Relaxed surfaces of MgZnP2Se6 (P21)

Miller indices refer to the conventional cell with roughly a = 6.3 Å, b = 13.3 Å, c = 6.3 Å, beta = 120.0°. A slab's termination, or an adsorbate's site, needn't be the most stable one. Unless it was free, the lattice is the bulk crystal's, which may come from another functional.

A (010) slab (2 Mg, 4 P, 12 Se and 2 Zn atoms), relaxed in r2SCAN+rVV10 with the first 8 atoms held:
20
Lattice="6.329 0 0 -3.1675 5.486 0 0 0 24.4768" pbc="T T F"
P 1.069 3.65 9.97
Se 2.088 1.793 10.548
Se -1.043 3.694 10.56
Se 2.166 5.459 10.553
Se 3.193 0.03 13.92
Se -0.019 1.788 13.919
Se 3.11 3.688 13.917
P 2.095 1.836 14.504
Se 0.056 1.798 7.159
Se 3.177 3.698 7.16
Se -0.031 5.453 7.162
P 1.067 3.65 7.749
Mg 4.237 1.821 8.854
Zn -2.1 5.473 8.855
Zn 5.262 0.011 15.617
Mg -1.072 3.664 15.618
P 2.094 1.837 16.725
Se 0.998 0.032 17.312
Se 4.203 1.789 17.314
Se 1.08 3.69 17.31
